Relaxed structures: Immm LiC(101) on Fm-3m BaO(100)

3 cells of LiC(101) on 3 of BaO(100), with [11-1] along [011]; the film is strained by +2.6% and −4.1% in the plane and +0.4% along its normal. The learned potential PET-MAD placed the film on the substrate, for up to three pairs of terminations. DFT then relaxed up to 6 Å on each side of the interface, with the rest of the substrate held and the rest of the film rigid, and the same atoms of each slab alone.

The interface (21 Ba, 42 C, 42 Li and 21 O atoms), relaxed in r2SCAN+rVV10:
126
Lattice="3.9007 0 0 0 11.702 0 0 0 51.2" pbc="T T F"
Ba 3.9 3.9 6.757
Ba 3.9 7.8 6.757
Ba 3.9 11.701 6.757
O 1.946 1.942 6.896
O 1.946 5.843 6.896
O 1.946 9.743 6.896
O 3.893 0.004 9.429
O 3.893 3.905 9.429
O 3.893 7.806 9.429
Ba 1.953 1.954 9.487
Ba 1.953 5.855 9.487
Ba 1.953 9.755 9.487
Ba 0 0 12.267
O 1.95 1.95 12.267
Ba 0 3.901 12.267
O 1.95 5.851 12.267
Ba 0 7.801 12.267
O 1.95 9.752 12.267
O 0 0 15.025
Ba 1.95 1.95 15.025
O 0 3.901 15.025
Ba 1.95 5.851 15.025
O 0 7.801 15.025
Ba 1.95 9.752 15.025
Ba 0 0 17.784
O 1.95 1.95 17.784
Ba 0 3.901 17.784
O 1.95 5.851 17.784
Ba 0 7.801 17.784
O 1.95 9.752 17.784
O 3.873 0.027 20.524
Ba 1.9 1.942 20.53
O 0.034 3.92 20.548
Ba 2.026 5.832 20.534
Ba 1.936 9.744 20.543
O 0.029 7.82 20.565
O 1.996 2.097 23.229
O 2.256 5.957 23.208
O 1.609 9.949 23.223
Ba 3.579 11.665 23.242
Ba 0.037 3.851 23.279
Ba 0.305 7.705 23.267
Li 1.972 2.024 25.174
Li 2.513 5.92 25.164
Li 1.314 9.892 25.179
C 0.75 5.059 26.031
C 2.572 7.986 25.976
C 3.228 9.051 25.988
C 0.878 0.279 26.053
C 0.066 1.234 26.074
C 1.563 4.105 26.062
Li 3.48 3.259 26.839
Li 0.72 7.135 26.796
Li 2.781 11.127 26.795
Li 0.401 0.891 28.33
Li 1.506 4.711 28.308
Li 2.812 8.637 28.288
C 1.408 6.759 29
C 0.78 7.835 29.048
C 2.78 10.675 29.007
C 2.223 0.085 29.081
C 0.179 2.897 29.067
C 3.369 3.922 29.073
Li 0.722 9.878 29.749
Li 2.048 2.106 29.791
Li 3.268 5.972 29.763
Li 3.854 3.508 31.314
Li 1.254 7.408 31.314
Li 2.554 11.309 31.314
C 2.529 1.694 32.024
C 1.75 2.663 32.042
C 3.829 5.594 32.024
C 3.05 6.564 32.042
C 1.229 9.495 32.024
C 0.449 10.465 32.042
Li 0.428 0.856 32.751
Li 1.728 4.757 32.751
Li 3.028 8.657 32.751
Li 2.236 2.294 34.299
Li 3.536 6.194 34.299
Li 0.936 10.095 34.299
C 0.91 0.48 35.009
C 0.131 1.45 35.027
C 2.211 4.38 35.009
C 1.431 5.35 35.027
C 3.511 8.281 35.009
C 2.732 9.251 35.027
Li 0.11 3.543 35.736
Li 1.41 7.444 35.736
Li 2.71 11.344 35.736
Li 0.618 1.08 37.284
Li 1.918 4.981 37.284
Li 3.218 8.881 37.284
C 2.413 0.236 38.012
C 0.592 3.167 37.994
C 3.714 4.137 38.012
C 1.893 7.067 37.994
C 1.113 8.037 38.012
C 3.193 10.968 37.994
Li 2.392 2.329 38.721
Li 3.692 6.23 38.721
Li 1.092 10.13 38.721
Li 0.314 3.762 40.258
Li 1.614 7.663 40.258
Li 2.914 11.564 40.258
C 2.812 1.905 40.955
C 2.175 2.975 40.995
C 0.211 5.806 40.955
C 3.475 6.876 40.995
C 1.511 9.707 40.955
C 0.875 10.776 40.995
Li 0.777 1.121 41.705
Li 2.077 5.022 41.705
Li 3.377 8.923 41.705
Li 2.593 2.557 43.255
Li 3.893 6.457 43.255
Li 1.292 10.358 43.255
C 1.215 0.723 43.96
C 0.565 1.785 43.986
C 2.515 4.623 43.96
C 1.865 5.686 43.986
C 3.815 8.524 43.96
C 3.166 9.587 43.986
Li 0.516 3.871 44.514
Li 1.816 7.772 44.514
Li 3.116 11.673 44.514

The strained slab of Immm LiC(101) alone (42 C and 42 Li atoms), relaxed in r2SCAN+rVV10:
84
Lattice="3.9007 0 0 0 11.702 0 0 0 32" pbc="T T F"
Li 1.862 2.007 6.502
Li 3.162 5.908 6.501
Li 0.562 9.809 6.503
C 0.493 0.185 7.008
C 1.792 4.085 7.006
C 3.092 7.986 7.006
C 3.751 1.253 7.057
C 1.151 5.154 7.056
C 2.452 9.055 7.057
Li 3.653 3.31 7.762
Li 1.053 7.21 7.762
Li 2.353 11.111 7.763
Li 0.272 0.851 9.312
Li 1.572 4.752 9.311
Li 2.871 8.652 9.312
C 2.128 0.063 10.048
C 0.172 2.896 10.015
C 3.428 3.963 10.046
C 1.471 6.796 10.014
C 0.827 7.864 10.047
C 2.771 10.696 10.015
Li 2.024 2.104 10.753
Li 3.324 6.004 10.753
Li 0.723 9.904 10.753
Li 3.857 3.538 12.294
Li 1.256 7.439 12.294
Li 2.557 11.34 12.294
C 2.531 1.724 13.004
C 1.752 2.694 13.022
C 3.832 5.625 13.004
C 3.052 6.595 13.022
C 1.231 9.525 13.004
C 0.452 10.496 13.022
Li 0.43 0.887 13.731
Li 1.73 4.787 13.731
Li 3.031 8.688 13.731
Li 2.238 2.324 15.279
Li 3.539 6.225 15.279
Li 0.938 10.126 15.279
C 0.913 0.51 15.989
C 0.134 1.48 16.007
C 2.213 4.411 15.989
C 1.434 5.381 16.007
C 3.513 8.312 15.989
C 2.734 9.282 16.007
Li 0.112 3.574 16.716
Li 1.412 7.474 16.716
Li 2.713 11.375 16.716
Li 0.62 1.111 18.265
Li 1.92 5.011 18.265
Li 3.22 8.912 18.265
C 2.416 0.267 18.992
C 0.595 3.197 18.974
C 3.716 4.167 18.992
C 1.895 7.098 18.974
C 1.116 8.068 18.992
C 3.195 10.999 18.974
Li 2.394 2.36 19.701
Li 3.695 6.261 19.701
Li 1.094 10.161 19.701
Li 0.316 3.793 21.238
Li 1.616 7.694 21.238
Li 2.916 11.594 21.238
C 2.814 1.936 21.936
C 0.213 5.837 21.936
C 1.514 9.738 21.936
C 2.178 3.006 21.975
C 3.478 6.907 21.975
C 0.877 10.807 21.975
Li 0.779 1.152 22.685
Li 2.08 5.053 22.685
Li 3.38 8.953 22.685
Li 2.595 2.587 24.235
Li 3.895 6.488 24.235
Li 1.295 10.389 24.235
C 1.217 0.753 24.941
C 2.517 4.654 24.941
C 3.818 8.555 24.941
C 0.568 1.816 24.966
C 1.868 5.717 24.966
C 3.168 9.617 24.966
Li 3.119 0.001 25.494
Li 0.518 3.902 25.494
Li 1.819 7.803 25.494
